Relaxed crystal structures

La2Hf3Te2 (I4/mmm), relaxed in r2SCAN:
{"group": "I4/mmm", "cell": {"a": 4.454, "c": 39.55}, "sites": [["Hf", "2a", 0, 0, 0], ["Hf", "2b", 0, 0, 0.5], ["Hf", "8g", 0, 0.5, 0.0552], ["Te", "4e", 0, 0, 0.1124], ["La", "4e", 0, 0, 0.1993], ["Te", "4e", 0, 0, 0.2848], ["La", "4e", 0, 0, 0.3671]]}

Sr2Hf3Te2 (I4/mmm), relaxed in r2SCAN:
{"group": "I4/mmm", "cell": {"a": 4.539, "c": 40.357}, "sites": [["Hf", "2a", 0, 0, 0], ["Hf", "2b", 0, 0, 0.5], ["Hf", "8g", 0, 0.5, 0.0522], ["Te", "4e", 0, 0, 0.1092], ["Sr", "4e", 0, 0, 0.2088], ["Te", "4e", 0, 0, 0.2915], ["Sr", "4e", 0, 0, 0.3713]]}

La2Hf3NTe2 (I4/mmm), relaxed in r2SCAN:
{"group": "I4/mmm", "cell": {"a": 4.509, "c": 38.866}, "sites": [["Hf", "2a", 0, 0, 0], ["Hf", "2b", 0, 0, 0.5], ["Hf", "8g", 0, 0.5, 0.0548], ["Te", "4e", 0, 0, 0.1167], ["La", "4e", 0, 0, 0.202], ["Te", "4e", 0, 0, 0.2877], ["La", "4e", 0, 0, 0.3729], ["N", "4e", 0, 0, 0.4389]]}

La2Hf3NTe2 (I4/mmm), relaxed in r2SCAN:
{"group": "I4/mmm", "cell": {"a": 4.479, "c": 39.653}, "sites": [["Hf", "2a", 0, 0, 0], ["Hf", "2b", 0, 0, 0.5], ["Hf", "8g", 0, 0.5, 0.0553], ["Te", "4e", 0, 0, 0.1121], ["La", "4e", 0, 0, 0.1991], ["Te", "4e", 0, 0, 0.2845], ["La", "4e", 0, 0, 0.3659], ["N", "4c", 0, 0.5, 0]]}

Y2Hf3Te2 (I4/mmm), relaxed in r2SCAN:
{"group": "I4/mmm", "cell": {"a": 4.317, "c": 38.466}, "sites": [["Hf", "2a", 0, 0, 0], ["Hf", "2b", 0, 0, 0.5], ["Hf", "8g", 0, 0.5, 0.0583], ["Te", "4e", 0, 0, 0.1173], ["Y", "4e", 0, 0, 0.1982], ["Te", "4e", 0, 0, 0.2843], ["Y", "4e", 0, 0, 0.3646]]}

CaY2Hf3Te3 (I4/mmm), relaxed in r2SCAN:
{"group": "I4/mmm", "cell": {"a": 4.362, "c": 50.967}, "sites": [["Hf", "2a", 0, 0, 0], ["Hf", "2b", 0, 0, 0.5], ["Hf", "8g", 0, 0.5, 0.0437], ["Te", "4e", 0, 0, 0.0884], ["Y", "4e", 0, 0, 0.1501], ["Te", "4e", 0, 0, 0.2162], ["Ca", "4e", 0, 0, 0.279], ["Te", "4e", 0, 0, 0.3402], ["Y", "4e", 0, 0, 0.3996]]}

BaY2Hf3Te3 (I4/mmm), relaxed in r2SCAN:
{"group": "I4/mmm", "cell": {"a": 4.487, "c": 51.726}, "sites": [["Hf", "2a", 0, 0, 0], ["Hf", "2b", 0, 0, 0.5], ["Hf", "8g", 0, 0.5, 0.0422], ["Te", "4e", 0, 0, 0.086], ["Y", "4e", 0, 0, 0.1467], ["Te", "4e", 0, 0, 0.2091], ["Ba", "4e", 0, 0, 0.2799], ["Te", "4e", 0, 0, 0.3462], ["Y", "4e", 0, 0, 0.4045]]}

Y2Hf2CuTe2 (I4/mmm), relaxed in r2SCAN:
{"group": "I4/mmm", "cell": {"a": 4.25, "c": 36.646}, "sites": [["Cu", "2a", 0, 0, 0], ["Cu", "2b", 0, 0, 0.5], ["Hf", "8g", 0, 0.5, 0.0487], ["Te", "4e", 0, 0, 0.1085], ["Y", "4e", 0, 0, 0.1942], ["Te", "4e", 0, 0, 0.2858], ["Y", "4e", 0, 0, 0.3709]]}

Ca3Y2Hf7Al2Te5 (I4/mmm), relaxed in PBEsol:
{"group": "I4/mmm", "cell": {"a": 4.308, "c": 100.815}, "sites": [["Hf", "4c", 0, 0.5, 0], ["Hf", "8g", 0, 0.5, 0.0422], ["Hf", "8g", 0, 0.5, 0.0844], ["Hf", "4e", 0, 0, 0.0212], ["Hf", "4e", 0, 0, 0.0636], ["Te", "4e", 0, 0, 0.1069], ["Y", "4e", 0, 0, 0.1378], ["Te", "4e", 0, 0, 0.1702], ["Ca", "4e", 0, 0, 0.2023], ["Te", "4e", 0, 0, 0.234], ["Ca", "4e", 0, 0, 0.2654], ["Te", "4e", 0, 0, 0.2968], ["Ca", "4e", 0, 0, 0.3276], ["Te", "4e", 0, 0, 0.3579], ["Y", "4e", 0, 0, 0.3875], ["Al", "4e", 0, 0, 0.4361], ["Al", "4e", 0, 0, 0.4788]]}

Ca3Y2Hf7In2Te5 (I4/mmm), relaxed in PBEsol:
{"group": "I4/mmm", "cell": {"a": 4.344, "c": 101.625}, "sites": [["Hf", "4c", 0, 0.5, 0], ["Hf", "8g", 0, 0.5, 0.0432], ["Hf", "8g", 0, 0.5, 0.0866], ["Hf", "4e", 0, 0, 0.0217], ["Hf", "4e", 0, 0, 0.0651], ["Te", "4e", 0, 0, 0.1086], ["Y", "4e", 0, 0, 0.1392], ["Te", "4e", 0, 0, 0.1712], ["Ca", "4e", 0, 0, 0.2028], ["Te", "4e", 0, 0, 0.2342], ["Ca", "4e", 0, 0, 0.2653], ["Te", "4e", 0, 0, 0.2964], ["Ca", "4e", 0, 0, 0.3269], ["Te", "4e", 0, 0, 0.3569], ["Y", "4e", 0, 0, 0.3862], ["In", "4e", 0, 0, 0.4348], ["In", "4e", 0, 0, 0.4784]]}

Sr2Ca6Y4Hf17Al5Te12 (I4/mmm), relaxed in r2SCAN:
{"group": "I4/mmm", "cell": {"a": 4.396, "c": 123.409}, "sites": [["Al", "2a", 0, 0, 0], ["Hf", "2b", 0, 0, 0.5], ["Hf", "8g", 0, 0.5, 0.0172], ["Hf", "8g", 0, 0.5, 0.0516], ["Hf", "8g", 0, 0.5, 0.0856], ["Al", "4e", 0, 0, 0.0345], ["Al", "4e", 0, 0, 0.0692], ["Te", "4e", 0, 0, 0.1038], ["Y", "4e", 0, 0, 0.1293], ["Te", "4e", 0, 0, 0.1565], ["Ca", "4e", 0, 0, 0.1829], ["Te", "4e", 0, 0, 0.2091], ["Sr", "4e", 0, 0, 0.2363], ["Te", "4e", 0, 0, 0.264], ["Ca", "4e", 0, 0, 0.2905], ["Te", "4e", 0, 0, 0.3165], ["Ca", "4e", 0, 0, 0.3421], ["Te", "4e", 0, 0, 0.3672], ["Y", "4e", 0, 0, 0.3916], ["Hf", "4e", 0, 0, 0.4311], ["Hf", "4e", 0, 0, 0.4656]]}

SrCa3Y2Hf8Cu3Te6 (I4/mmm), relaxed in r2SCAN:
{"group": "I4/mmm", "cell": {"a": 4.459, "c": 118.65}, "sites": [["Cu", "2a", 0, 0, 0], ["Cu", "2b", 0, 0, 0.5], ["Hf", "8g", 0, 0.5, 0.0147], ["Cu", "8g", 0, 0.5, 0.0472], ["Hf", "8g", 0, 0.5, 0.0795], ["Hf", "4e", 0, 0, 0.0324], ["Hf", "4e", 0, 0, 0.0617], ["Te", "4e", 0, 0, 0.0988], ["Y", "4e", 0, 0, 0.1253], ["Te", "4e", 0, 0, 0.1532], ["Ca", "4e", 0, 0, 0.1805], ["Te", "4e", 0, 0, 0.2076], ["Sr", "4e", 0, 0, 0.2358], ["Te", "4e", 0, 0, 0.2645], ["Ca", "4e", 0, 0, 0.292], ["Te", "4e", 0, 0, 0.3189], ["Ca", "4e", 0, 0, 0.3454], ["Te", "4e", 0, 0, 0.3714], ["Y", "4e", 0, 0, 0.3968], ["Hf", "4e", 0, 0, 0.4384], ["Hf", "4e", 0, 0, 0.4676]]}

BaCa8Y4Hf16Cu6Te12Se (P4/mmm), relaxed in r2SCAN:
{"group": "P4/mmm", "cell": {"a": 4.446, "c": 62.49}, "sites": [["Cu", "1a", 0, 0, 0], ["Cu", "1c", 0.5, 0.5, 0], ["Hf", "4i", 0, 0.5, 0.0279], ["Cu", "4i", 0, 0.5, 0.0899], ["Hf", "4i", 0, 0.5, 0.1514], ["Hf", "2g", 0, 0, 0.0617], ["Hf", "2g", 0, 0, 0.1176], ["Hf", "2h", 0.5, 0.5, 0.0617], ["Hf", "2h", 0.5, 0.5, 0.1174], ["Te", "2g", 0, 0, 0.1882], ["Y", "2g", 0, 0, 0.2385], ["Te", "2g", 0, 0, 0.2915], ["Ca", "2g", 0, 0, 0.3438], ["Te", "2g", 0, 0, 0.3956], ["Ca", "2g", 0, 0, 0.4481], ["Se", "1b", 0, 0, 0.5], ["Y", "2h", 0.5, 0.5, 0.1966], ["Te", "2h", 0.5, 0.5, 0.2448], ["Ca", "2h", 0.5, 0.5, 0.294], ["Te", "2h", 0.5, 0.5, 0.3443], ["Ca", "2h", 0.5, 0.5, 0.3951], ["Te", "2h", 0.5, 0.5, 0.4457], ["Ba", "1d", 0.5, 0.5, 0.5]]}

BaCa10Y2Hf16Cu6Te12Se (P4/mmm), relaxed in r2SCAN:
{"group": "P4/mmm", "cell": {"a": 4.476, "c": 62.432}, "sites": [["Cu", "1a", 0, 0, 0], ["Cu", "1c", 0.5, 0.5, 0], ["Hf", "4i", 0, 0.5, 0.0278], ["Cu", "4i", 0, 0.5, 0.0893], ["Hf", "4i", 0, 0.5, 0.1503], ["Hf", "2g", 0, 0, 0.0613], ["Hf", "2g", 0, 0, 0.1168], ["Hf", "2h", 0.5, 0.5, 0.0613], ["Hf", "2h", 0.5, 0.5, 0.1168], ["Te", "2g", 0, 0, 0.1876], ["Ca", "2g", 0, 0, 0.2413], ["Te", "2g", 0, 0, 0.2928], ["Ca", "2g", 0, 0, 0.3444], ["Te", "2g", 0, 0, 0.396], ["Ca", "2g", 0, 0, 0.4483], ["Se", "1b", 0, 0, 0.5], ["Y", "2h", 0.5, 0.5, 0.1936], ["Te", "2h", 0.5, 0.5, 0.2426], ["Ca", "2h", 0.5, 0.5, 0.2935], ["Te", "2h", 0.5, 0.5, 0.3443], ["Ca", "2h", 0.5, 0.5, 0.3951], ["Te", "2h", 0.5, 0.5, 0.4457], ["Ba", "1d", 0.5, 0.5, 0.5]]}

BaCa8La2Y2Hf16Cu6Te12Se (P4/mmm), relaxed in r2SCAN:
{"group": "P4/mmm", "cell": {"a": 4.472, "c": 62.712}, "sites": [["Cu", "1a", 0, 0, 0], ["Cu", "1c", 0.5, 0.5, 0], ["Hf", "4i", 0, 0.5, 0.0276], ["Cu", "4i", 0, 0.5, 0.089], ["Hf", "4i", 0, 0.5, 0.1499], ["Hf", "2g", 0, 0, 0.0611], ["Hf", "2g", 0, 0, 0.1165], ["Hf", "2h", 0.5, 0.5, 0.0611], ["Hf", "2h", 0.5, 0.5, 0.1163], ["Te", "2g", 0, 0, 0.1861], ["La", "2g", 0, 0, 0.2386], ["Te", "2g", 0, 0, 0.2933], ["Ca", "2g", 0, 0, 0.3448], ["Te", "2g", 0, 0, 0.3963], ["Ca", "2g", 0, 0, 0.4483], ["Se", "1b", 0, 0, 0.5], ["Y", "2h", 0.5, 0.5, 0.1957], ["Te", "2h", 0.5, 0.5, 0.2446], ["Ca", "2h", 0.5, 0.5, 0.2946], ["Te", "2h", 0.5, 0.5, 0.345], ["Ca", "2h", 0.5, 0.5, 0.3955], ["Te", "2h", 0.5, 0.5, 0.4459], ["Ba", "1d", 0.5, 0.5, 0.5]]}

SrCa3Y2Hf8Zn3Te6 (I4/mmm), relaxed in PBEsol:
{"group": "I4/mmm", "cell": {"a": 4.423, "c": 118.32}, "sites": [["Zn", "2a", 0, 0, 0], ["Zn", "2b", 0, 0, 0.5], ["Hf", "8g", 0, 0.5, 0.0156], ["Zn", "8g", 0, 0.5, 0.0488], ["Hf", "8g", 0, 0.5, 0.0821], ["Hf", "4e", 0, 0, 0.0334], ["Hf", "4e", 0, 0, 0.0642], ["Te", "4e", 0, 0, 0.101], ["Y", "4e", 0, 0, 0.1274], ["Te", "4e", 0, 0, 0.1544], ["Ca", "4e", 0, 0, 0.1815], ["Te", "4e", 0, 0, 0.2082], ["Sr", "4e", 0, 0, 0.236], ["Te", "4e", 0, 0, 0.2643], ["Ca", "4e", 0, 0, 0.2913], ["Te", "4e", 0, 0, 0.3179], ["Ca", "4e", 0, 0, 0.344], ["Te", "4e", 0, 0, 0.3696], ["Y", "4e", 0, 0, 0.3948], ["Hf", "4e", 0, 0, 0.4358], ["Hf", "4e", 0, 0, 0.4666]]}

SrCa3LuYHf8Cu3Te6 (I4/mmm), relaxed in PBEsol:
{"group": "I4/mmm", "cell": {"a": 4.411, "c": 116.419}, "sites": [["Cu", "2a", 0, 0, 0], ["Cu", "2b", 0, 0, 0.5], ["Hf", "8g", 0, 0.5, 0.0148], ["Cu", "8g", 0, 0.5, 0.0477], ["Hf", "8g", 0, 0.5, 0.0805], ["Hf", "4e", 0, 0, 0.0328], ["Hf", "4e", 0, 0, 0.0624], ["Te", "4e", 0, 0, 0.0996], ["Y", "4e", 0, 0, 0.1259], ["Te", "4e", 0, 0, 0.153], ["Ca", "4e", 0, 0, 0.1804], ["Te", "4e", 0, 0, 0.2075], ["Sr", "4e", 0, 0, 0.2358], ["Te", "4e", 0, 0, 0.2646], ["Ca", "4e", 0, 0, 0.292], ["Te", "4e", 0, 0, 0.3191], ["Ca", "4e", 0, 0, 0.3458], ["Te", "4e", 0, 0, 0.372], ["Lu", "4e", 0, 0, 0.3972], ["Hf", "4e", 0, 0, 0.4377], ["Hf", "4e", 0, 0, 0.4673]]}

BaCa8La2Y2Hf16Cu6Te13 (P4/mmm), relaxed in r2SCAN:
{"group": "P4/mmm", "cell": {"a": 4.492, "c": 62.751}, "sites": [["Cu", "1a", 0, 0, 0], ["Cu", "1c", 0.5, 0.5, 0], ["Hf", "4i", 0, 0.5, 0.0275], ["Cu", "4i", 0, 0.5, 0.0885], ["Hf", "4i", 0, 0.5, 0.1491], ["Hf", "2g", 0, 0, 0.0608], ["Hf", "2g", 0, 0, 0.1158], ["Hf", "2h", 0.5, 0.5, 0.0607], ["Hf", "2h", 0.5, 0.5, 0.1157], ["Te", "2g", 0, 0, 0.1853], ["La", "2g", 0, 0, 0.2377], ["Te", "2g", 0, 0, 0.2921], ["Ca", "2g", 0, 0, 0.3434], ["Te", "2g", 0, 0, 0.3946], ["Ca", "2g", 0, 0, 0.4458], ["Te", "1b", 0, 0, 0.5], ["Y", "2h", 0.5, 0.5, 0.1945], ["Te", "2h", 0.5, 0.5, 0.2434], ["Ca", "2h", 0.5, 0.5, 0.2934], ["Te", "2h", 0.5, 0.5, 0.3437], ["Ca", "2h", 0.5, 0.5, 0.3944], ["Te", "2h", 0.5, 0.5, 0.4449], ["Ba", "1d", 0.5, 0.5, 0.5]]}

SrCa3LaYHf8Cu3Te6 (I4/mmm), relaxed in r2SCAN:
{"group": "I4/mmm", "cell": {"a": 4.485, "c": 119.124}, "sites": [["Cu", "2a", 0, 0, 0], ["Cu", "2b", 0, 0, 0.5], ["Hf", "8g", 0, 0.5, 0.0145], ["Cu", "8g", 0, 0.5, 0.0467], ["Hf", "8g", 0, 0.5, 0.0787], ["Hf", "4e", 0, 0, 0.0321], ["Hf", "4e", 0, 0, 0.0611], ["Te", "4e", 0, 0, 0.0977], ["La", "4e", 0, 0, 0.1253], ["Te", "4e", 0, 0, 0.154], ["Ca", "4e", 0, 0, 0.181], ["Te", "4e", 0, 0, 0.2079], ["Sr", "4e", 0, 0, 0.2359], ["Te", "4e", 0, 0, 0.2645], ["Ca", "4e", 0, 0, 0.2919], ["Te", "4e", 0, 0, 0.3187], ["Ca", "4e", 0, 0, 0.3452], ["Te", "4e", 0, 0, 0.3715], ["Y", "4e", 0, 0, 0.3973], ["Hf", "4e", 0, 0, 0.439], ["Hf", "4e", 0, 0, 0.4679]]}

SrCa3Y2Hf8Cu3Te6 (Cmmm), relaxed in r2SCAN:
{"group": "Cmmm", "cell": {"a": 4.465, "b": 119.651, "c": 4.442}, "sites": [["Cu", "2a", 0, 0, 0], ["Cu", "2c", 0.5, 0, 0.5], ["Hf", "4j", 0, 0.0146, 0.5], ["Cu", "4j", 0, 0.0468, 0.5], ["Hf", "4j", 0, 0.0789, 0.5], ["Hf", "4i", 0, 0.4854, 0], ["Cu", "4i", 0, 0.4532, 0], ["Hf", "4i", 0, 0.4211, 0], ["Hf", "4i", 0, 0.0322, 0], ["Hf", "4i", 0, 0.0613, 0], ["Te", "4i", 0, 0.0981, 0], ["Y", "4i", 0, 0.1243, 0], ["Te", "4i", 0, 0.152, 0], ["Ca", "4i", 0, 0.179, 0], ["Te", "4i", 0, 0.2059, 0], ["Sr", "4i", 0, 0.2333, 0], ["Hf", "4j", 0, 0.4678, 0.5], ["Hf", "4j", 0, 0.4388, 0.5], ["Y", "4j", 0, 0.3975, 0.5], ["Te", "4j", 0, 0.3723, 0.5], ["Ca", "4j", 0, 0.3466, 0.5], ["Te", "4j", 0, 0.3202, 0.5], ["Ca", "4j", 0, 0.2934, 0.5], ["Te", "4j", 0, 0.2659, 0.5]]}
